Relaxed structures: Pd7Al3

In Pd7Al3, every Pd atom was replaced by Zn or Au. Each began in the structure of Pd7Al3, and the atoms and the lattice relaxed within its symmetry.

Zn7Al3 (C2/m), relaxed in PBEsol:
{"group": "C2/m", "cell": {"a": 14.349, "b": 3.884, "c": 5.439, "beta": 101.18}, "sites": [["Al", "2c", 0, 0, 0.5], ["Al", "4i", 0.1978, 0, 0.1017], ["Zn", "2a", 0, 0, 0], ["Zn", "4i", 0.0993, 0.5, 0.8007], ["Zn", "4i", 0.1002, 0.5, 0.3024], ["Zn", "4i", 0.2, 0, 0.6005]]}

Zn7Al3 (C2/m), relaxed in HSE06:
{"group": "C2/m", "cell": {"a": 14.64, "b": 3.952, "c": 5.532, "beta": 101.04}, "sites": [["Al", "2c", 0, 0, 0.5], ["Al", "4i", 0.1992, 0, 0.1], ["Zn", "2a", 0, 0, 0], ["Zn", "4i", 0.0996, 0.5, 0.8004], ["Zn", "4i", 0.1002, 0.5, 0.3009], ["Zn", "4i", 0.2, 0, 0.5994]]}

Au7Al3 (C2/m), relaxed in HSE06:
{"group": "C2/m", "cell": {"a": 14.139, "b": 4.22, "c": 5.73, "beta": 94.21}, "sites": [["Al", "2c", 0, 0, 0.5], ["Al", "4i", 0.1884, 0, 0.1105], ["Au", "2a", 0, 0, 0], ["Au", "4i", 0.0749, 0.5, 0.3317], ["Au", "4i", 0.1319, 0.5, 0.8612], ["Au", "4i", 0.1893, 0, 0.5627]]}

Au7Al3 (C2/m), held on the lattice of Pd7Al3, relaxed in r2SCAN:
{"group": "C2/m", "cell": {"a": 13.594, "b": 4.054, "c": 5.415, "beta": 104.8}, "sites": [["Al", "2c", 0, 0, 0.5], ["Al", "4i", 0.1942, 0, 0.1404], ["Au", "2a", 0, 0, 0], ["Au", "4i", 0.0852, 0.5, 0.3481], ["Au", "4i", 0.1223, 0.5, 0.8705], ["Au", "4i", 0.2054, 0, 0.6322]]}

Au7Al3 (C2/m), held on the lattice of Pd7Al3, relaxed in PBEsol:
{"group": "C2/m", "cell": {"a": 13.545, "b": 4.033, "c": 5.382, "beta": 104.99}, "sites": [["Al", "2c", 0, 0, 0.5], ["Al", "4i", 0.1945, 0, 0.1394], ["Au", "2a", 0, 0, 0], ["Au", "4i", 0.0867, 0.5, 0.3462], ["Au", "4i", 0.1206, 0.5, 0.8667], ["Au", "4i", 0.2054, 0, 0.6338]]}

Au7Al3 (C2/m), held on the lattice of Pd7Al3, relaxed in HSE06:
{"group": "C2/m", "cell": {"a": 13.603, "b": 4.043, "c": 5.435, "beta": 105.03}, "sites": [["Al", "2c", 0, 0, 0.5], ["Al", "4i", 0.1942, 0, 0.1407], ["Au", "2a", 0, 0, 0], ["Au", "4i", 0.0866, 0.5, 0.3477], ["Au", "4i", 0.121, 0.5, 0.8679], ["Au", "4i", 0.2059, 0, 0.6352]]}
